Relaxed structures from a DFT study of interstitial O near the interface of SiO2 on Si3N4

They can include metastable forms and reference structures, such as a clean host or a free molecule. Learned potentials proposed many of the starting structures, and made any amorphous part.

A periodic cell (H22N162O151Si194), relaxed in HSE06:
529
Lattice="11.3 11.3 0 -11.3 11.3 0 0.0291 0.0511 25.4063" pbc="T T T"
O -4.999 10.142 0.146
O 6.299 10.131 0.133
Si -4.432 8.623 0.249
Si 6.859 8.609 0.239
N 1.784 6.446 0.348
Si -8.084 9.73 0.315
Si 3.214 9.709 0.3
O -0.797 10.582 0.33
O 10.481 10.576 0.342
O -2.296 5.894 0.368
N -0.584 7.861 0.448
O -2.278 17.177 0.369
N 1.796 17.775 0.354
N -0.58 19.162 0.442
Si -1.662 2.246 0.711
Si -1.669 13.547 0.695
O 4.996 5.903 0.794
N 4.189 8.35 0.809
N -7.107 8.367 0.816
O 4.994 17.22 0.796
N 1.677 9.249 0.875
O -0.22 14.246 0.943
N 1.676 20.57 0.883
O -0.211 2.94 0.96
Si 1.156 2.012 1.092
N -7.52 11.143 1.1
N 3.775 11.13 1.077
Si 1.153 13.327 1.055
Si -5.168 16.086 1.088
Si 6.124 16.096 1.087
N -2.998 3.091 1.298
Si 3.483 3.821 1.347
Si -5.79 10.906 1.293
Si 5.507 10.902 1.276
N -3 14.391 1.299
Si 3.479 15.134 1.326
Si -1.295 6.609 1.417
Si -1.286 17.909 1.415
N -5.028 12.33 1.634
N 6.266 12.33 1.617
O -8.743 13.837 1.711
O 2.554 13.845 1.675
N -6.206 14.805 1.74
N 5.087 14.81 1.722
N -4.675 7.96 1.832
N 6.622 7.954 1.827
N -2.034 12.168 1.827
N 9.263 12.17 1.846
Si -0.675 11.128 1.886
Si 10.615 11.121 1.899
N -0.1 5.504 2.013
Si 1.522 6.124 1.974
N -0.09 16.808 2.012
Si 1.528 17.435 1.974
Si -3.521 12.893 2.084
Si 7.772 12.893 2.08
N 0.672 0.874 2.239
N 0.682 12.183 2.21
N 2.715 4.959 2.347
N 2.719 16.264 2.339
N -4.192 5.279 2.433
Si -6.268 8.414 2.377
Si 5.029 8.408 2.371
N -4.186 16.578 2.432
Si 1.304 9.187 2.572
Si 1.305 20.495 2.58
Si -5.775 13.449 2.737
Si 5.515 13.451 2.717
Si -3.269 3.89 2.805
N 5.201 10.049 2.792
N -6.094 10.051 2.809
Si -3.262 15.19 2.807
N -2.153 7.106 2.9
H -1.027 9.055 2.941
N -0.314 9.77 2.855
Si -7.541 11.017 2.895
Si 3.753 11.014 2.875
N -2.151 18.407 2.896
H -1.025 20.342 2.942
N -0.318 21.065 2.865
Si -3.907 6.92 2.955
Si -3.906 18.219 2.953
N 1.474 7.538 3.078
N 1.477 18.845 3.079
N -4.217 13.842 3.42
N 7.069 13.842 3.411
Si -0.325 4.617 3.466
H 3.618 6.886 3.472
N -8.917 10.183 3.52
N 2.382 10.179 3.507
Si -0.319 15.919 3.464
H 3.625 18.179 3.469
N -6.988 12.56 3.646
N 4.303 12.561 3.623
N -1.816 3.848 3.743
N -6.899 7.483 3.688
N 4.4 7.483 3.687
N 0.875 14.722 3.741
N -1.809 15.15 3.743
Si 0.703 1.693 3.843
N 0.869 3.423 3.752
Si 0.709 12.991 3.822
Si 2.379 15.536 3.846
Si 2.374 4.234 3.856
H -1.576 1.881 4.107
H -1.564 13.189 4.103
N -0.836 12.577 4.436
N -0.842 1.287 4.458
Si -1.648 6.718 4.536
Si -1.648 18.02 4.533
N -0.143 5.998 4.647
N -4.479 7.379 4.578
N 6.82 7.381 4.575
N -0.142 17.3 4.646
N 2.409 5.662 4.735
Si 1.342 6.916 4.725
N 2.41 16.964 4.727
Si 1.343 18.219 4.722
N -9.341 12.442 4.909
N 1.96 12.438 4.895
N 3.429 3.522 4.998
N 3.429 14.822 4.991
N -2.866 5.558 5.114
Si -9.411 10.718 5.103
Si 1.891 10.714 5.093
Si -7.776 13.16 5.111
Si 3.523 13.158 5.097
N -2.868 16.86 5.108
Si -6.06 7.204 5.156
Si 5.239 7.204 5.156
H -3.882 13.76 5.199
H 7.413 13.76 5.199
Si -2.277 4.022 5.457
Si -2.277 15.327 5.457
N 0.324 10.411 5.667
N 0.322 21.718 5.677
N -2.04 7.782 5.844
Si -1.02 11.607 5.77
Si 10.276 11.612 5.786
N -2.041 19.083 5.842
Si -3.518 6.852 5.919
Si -3.52 18.153 5.917
Si 3.308 4.987 5.961
N 4.867 5.664 6.018
N -3.241 14.015 5.959
N 8.057 14.011 5.957
Si 3.306 16.288 5.955
N 4.865 16.965 6.015
N 1.86 7.696 6.209
N -8.232 10.147 6.243
N 3.069 10.142 6.235
N 1.858 19.001 6.204
N -2.383 10.684 6.269
N 8.915 10.685 6.275
H -0.457 5.003 6.358
H -5.752 10.667 6.435
H 5.551 10.664 6.427
H -0.464 16.315 6.365
N -6.238 8.275 6.547
N 5.062 8.273 6.55
N -1.127 4.301 6.647
N -7.124 12.835 6.689
N 4.179 12.83 6.672
N -1.136 15.614 6.652
Si -7.946 8.526 6.788
Si 3.355 8.523 6.793
Si -2.008 9.088 6.889
Si -2.011 20.388 6.891
Si -7.024 11.133 6.978
Si 4.277 11.13 6.967
N -0.575 0.854 7.322
N -0.571 12.153 7.304
N 2.286 5.171 7.373
N -4.302 6.558 7.392
Si 0.352 10.643 7.372
N 2.279 16.478 7.363
Si -5.51 16.575 7.431
Si 5.79 16.575 7.427
N -4.3 17.857 7.392
Si 0.351 21.945 7.382
Si -3.835 13.793 7.548
Si 7.465 13.792 7.547
N 6.061 14.848 7.643
Si 1.836 6.794 7.739
N -3.608 9.165 7.733
N 7.69 9.164 7.736
Si -3.322 10.9 7.743
Si 7.975 10.898 7.748
N -5.239 14.848 7.651
Si 1.83 18.1 7.735
Si -4.974 8.14 7.842
Si 6.325 8.137 7.846
N -0.542 9.288 7.945
N -4.507 12.174 7.914
N 6.791 12.174 7.912
N -0.547 20.59 7.948
N -9.671 11.516 8.14
N 1.627 11.514 8.134
Si 4.675 13.849 8.071
Si -6.623 13.85 8.089
Si -1.046 3.797 8.237
Si -1.051 15.1 8.239
N 0.588 3.162 8.267
N 3.168 7.696 8.324
N 0.582 14.463 8.257
N 3.164 19.001 8.317
Si 0.53 1.5 8.411
Si 0.527 12.8 8.396
N -2.374 2.721 8.498
N -2.376 14.021 8.5
Si 1.959 4.067 8.63
Si 1.952 15.37 8.614
N -7.09 10.852 8.704
N 4.209 10.85 8.695
N 4.902 16.85 8.842
N 4.906 5.549 8.85
N 0.589 6.957 8.934
N -8.032 14.393 8.883
N 3.261 14.393 8.857
N 0.583 18.262 8.932
N -2.424 11.17 9.181
N 8.873 11.17 9.185
Si -5.638 11.677 9.235
Si 5.657 11.678 9.228
Si 0.244 8.611 9.293
Si 0.237 19.914 9.296
Si -7 7.029 9.425
Si 4.3 7.023 9.44
Si -8.711 10.981 9.433
Si 2.589 10.981 9.426
N -5.679 8.156 9.453
N 5.622 8.151 9.46
N -1.077 4.865 9.576
Si -1.895 12.767 9.574
Si 9.407 12.766 9.573
N -1.084 16.168 9.579
H -6.021 16.291 9.608
H 5.274 16.296 9.604
N -6.206 13.164 9.71
N 5.089 13.167 9.694
N 1.691 9.559 9.863
N 1.687 20.859 9.859
N -0.215 1.276 9.969
N -0.216 12.578 9.953
H -1.927 4.847 10.119
H -1.933 16.145 10.124
N 1.7 16.14 10.143
N 1.71 4.835 10.16
Si 0.248 5.746 10.19
Si 0.24 17.052 10.188
N -4.829 10.657 10.292
N 6.464 10.659 10.29
Si -7.736 13.604 10.417
Si 3.56 13.613 10.394
Si -3.245 11.19 10.672
Si 8.047 11.198 10.673
N -8.897 12.306 10.666
N 2.405 12.312 10.657
Si -5.421 9.145 10.834
Si 5.877 9.145 10.836
N -0.396 8.691 10.881
N -0.401 19.998 10.886
N 3.86 6.501 11.031
H -2.503 7.05 11.028
N -2.86 12.886 10.971
N 8.437 12.896 10.966
N 3.856 17.812 11.011
H -2.511 18.36 11.03
Si 2.927 5.028 11.347
Si 2.92 16.345 11.319
Si 0.644 0.876 11.372
Si 0.647 12.181 11.354
Si 1.165 9.232 11.461
Si 1.167 20.53 11.456
N -7.63 14.783 11.714
N 3.675 14.807 11.674
N -0.132 6.261 11.819
Si -1.327 7.547 11.754
N -0.138 17.571 11.82
Si -1.336 18.854 11.76
O -4.236 8.754 11.909
O 7.062 8.77 11.918
N -6.816 9.178 11.9
N 4.486 9.166 11.904
N -2.581 10.773 12.225
N 8.706 10.788 12.229
Si -7.535 7.649 12.298
Si 3.759 7.645 12.315
N -10.356 10.692 12.268
N 0.923 10.703 12.256
N 2.035 8.037 12.404
N 2.04 19.34 12.389
Si -2.21 12.488 12.482
Si 9.073 12.502 12.483
N -0.518 1.617 12.595
N -0.509 12.934 12.571
O 2.226 16.752 12.741
O 2.229 5.43 12.771
Si 1.146 6.626 12.914
O 5.655 16.06 12.87
Si 1.146 17.943 12.908
Si -3.84 9.942 12.992
Si 7.439 9.971 12.994
N -5.194 11.064 13.028
N 6.08 11.09 13.018
O -5.704 16.048 12.961
Si 4.544 14.892 13.203
N -1.68 8.173 13.306
Si -6.67 10.241 13.303
Si 4.624 10.233 13.303
Si -6.776 14.837 13.263
N -1.695 19.468 13.319
H -1.092 8.972 13.519
O -8.024 11.111 13.506
O 3.248 11.05 13.508
H -1.12 20.277 13.526
O 8.014 12.983 13.644
O -5.889 13.543 13.596
O 5.368 13.577 13.609
N -6.631 7.056 13.723
O -3.253 12.954 13.663
N 4.632 7.063 13.762
Si -9.589 10.755 13.784
Si 1.672 10.776 13.781
Si -5.271 5.973 13.876
O -3.827 6.761 13.877
Si 6.487 12.479 13.941
Si -5.313 17.282 13.934
O -3.872 18.08 13.906
Si -4.78 12.449 13.951
Si 0.111 1.898 14.139
Si 0.145 13.291 14.085
O 1.102 14.588 14.139
O 1.151 3.121 14.245
O 0.797 6.887 14.482
Si -2.867 7.94 14.512
O 1.069 12.042 14.542
O 3.581 15.22 14.508
O 0.827 18.207 14.486
Si -2.901 19.265 14.516
O 3.587 3.728 14.617
N -3.705 9.441 14.64
O 1.286 9.478 14.644
N 7.584 9.479 14.639
O -10.342 11.898 14.6
O 1.498 20.746 14.677
N -6.428 9.542 14.881
N 4.885 9.555 14.882
O -1.062 2.122 15.207
Si -6.769 7.915 15.217
Si 4.483 7.952 15.241
O -1.016 13.458 15.176
O -5.101 5.156 15.277
Si 2.203 14.875 15.308
Si 2.241 3.298 15.445
Si 1.445 8.067 15.403
O -5.131 16.498 15.35
Si 1.532 19.332 15.438
O -4.884 11.826 15.462
O 6.393 11.861 15.453
Si -4.99 10.185 15.613
Si 6.301 10.222 15.619
O 2.979 7.75 15.754
O 3.055 18.939 15.787
O -2.162 7.732 15.95
O -2.224 19.085 15.969
O 2.414 13.522 16.178
O -5.665 7.381 16.304
O -8.872 13.176 16.257
O 5.521 7.4 16.38
O 1.517 15.948 16.36
O 1.563 4.373 16.505
Si -4.964 5.951 16.673
Si -5.036 17.293 16.749
Si -1.039 1.964 16.807
O 0.75 8.184 16.85
O 2.393 10.917 16.803
Si -0.969 13.284 16.773
O -0.905 17.085 16.84
O -0.776 5.773 16.882
O 0.836 19.521 16.875
Si -1.999 6.763 17.232
O -5.108 9.933 17.22
O 6.189 9.985 17.227
O 0.195 12.25 17.204
Si 1.801 12.422 17.197
O 8.781 12.83 17.206
O -2.452 12.861 17.176
O 0.106 0.936 17.267
O -3.471 6.068 17.29
Si -2.065 18.121 17.252
Si 0.238 4.648 17.446
Si -9.59 12.176 17.37
Si 0.216 16.056 17.366
O -3.553 17.472 17.376
O -0.68 3.338 17.535
O -9.317 10.553 17.47
O -0.549 14.653 17.478
O 5.495 16.406 17.717
O -5.847 16.399 17.781
O 2.363 10.101 17.978
Si 1.229 20.537 18.091
Si 1.192 8.962 18.197
O -6.597 14.058 18.417
O 4.742 14.09 18.387
Si -3.281 13.07 18.534
Si -5.423 10.746 18.591
Si 5.873 10.762 18.62
O 2.33 12.893 18.643
Si 8.006 13.082 18.588
O -3.998 14.524 18.559
O 7.318 14.549 18.614
O -1.686 7.472 18.671
O -6.88 11.429 18.719
O -4.409 11.969 18.659
O 6.89 11.977 18.743
O -9.009 12.825 18.737
Si -5.473 15.173 18.749
Si 5.845 15.216 18.735
O -1.653 18.819 18.665
O -0.193 20.983 18.732
O -0.189 9.593 18.759
O 4.446 11.479 18.797
O 0.585 16.455 18.875
O 0.604 5.041 18.962
Si -7.447 12.886 19.14
Si 3.872 12.945 19.123
O 2.105 19.696 19.19
O 1.92 8 19.268
Si -1.346 8.793 19.567
Si -1.309 20.142 19.554
O -2.23 12.782 19.716
O -2.737 9.568 19.78
O 8.581 9.576 19.796
O 9.062 12.807 19.77
O -5.249 9.831 19.922
O 6.055 9.793 19.912
O -5.507 15.849 20.209
O 5.768 15.952 20.163
O 3.85 17.88 20.203
O 3.824 6.413 20.296
Si 0.734 16.285 20.475
Si 2.513 18.774 20.477
Si 0.733 4.823 20.558
Si 2.47 7.259 20.598
O 1.845 3.664 20.743
O -7.362 13.288 20.7
O 3.905 13.412 20.663
O 1.831 15.116 20.687
Si -3.927 9.833 20.862
Si 7.369 9.802 20.859
O 1.326 17.739 20.924
Si 4.867 5.489 21.138
O 1.32 6.233 21.124
O -0.733 8.693 21.078
Si 4.848 16.922 21.069
O -0.677 20.029 21.056
Si -2.32 12.271 21.247
O -0.671 4.403 21.297
Si 8.95 12.247 21.283
O -0.647 15.845 21.267
O -3.631 11.317 21.495
O 7.651 11.276 21.519
Si -8.157 14.416 21.537
Si 3.12 14.553 21.485
O -1.061 11.328 21.612
O 10.23 11.33 21.628
O 2.849 8.356 21.737
O 2.877 19.757 21.724
O 3.989 15.847 21.928
O 4.03 4.395 21.996
O 5.803 6.435 22.027
O -5.509 6.532 21.986
O -4.03 8.701 22.015
O 7.247 8.651 21.992
O -2.324 13.691 22.03
Si -0.47 9.92 22.139
O 8.924 13.632 22.123
Si -0.458 21.234 22.15
O 1.115 10.207 22.342
O -10.184 10.254 22.38
Si -1.254 14.849 22.442
Si -1.282 3.471 22.509
O -8.655 13.657 22.846
O 2.655 13.781 22.8
Si -4.488 7.393 22.882
Si 6.806 7.358 22.884
Si -9.111 9.201 22.972
Si 2.174 9.154 22.961
O -0.009 13.991 22.984
O -0.033 2.619 23.058
O -3.213 6.468 23.284
O -3.196 17.778 23.298
O -1.169 9.449 23.512
O -1.167 20.738 23.51
Si 1.404 2.875 23.709
O -1.98 4.303 23.711
Si 1.407 14.252 23.675
O -1.972 15.617 23.678
O 1.448 15.929 23.75
O 1.459 4.553 23.764
O 1.251 8.118 23.801
O 1.279 19.442 23.802
O 3.665 6.507 24.015
O 3.675 17.846 24.015
O -8.081 9.825 24.07
O 3.206 9.788 24.052
Si -2.973 5.349 24.445
N -5.186 7.781 24.399
N 6.101 7.764 24.392
Si -2.959 16.645 24.443
Si 2.53 5.464 24.592
Si 2.536 16.809 24.586
H -1.763 13.121 24.727
H 9.545 13.104 24.75
O 1.508 1.84 24.949
O 1.501 13.198 24.902
O -4.384 4.757 25.027
O -4.372 16.053 25.026
Si 4.696 7.14 25.136
Si -6.595 7.164 25.14
Si -1.34 9.262 25.101
Si -1.35 20.555 25.099
O 3.354 4.21 25.205
O 3.347 15.538 25.185
Si 1.068 7.969 25.392
O -2.859 8.885 25.367
O 8.433 8.863 25.353
Si 1.074 19.292 25.392
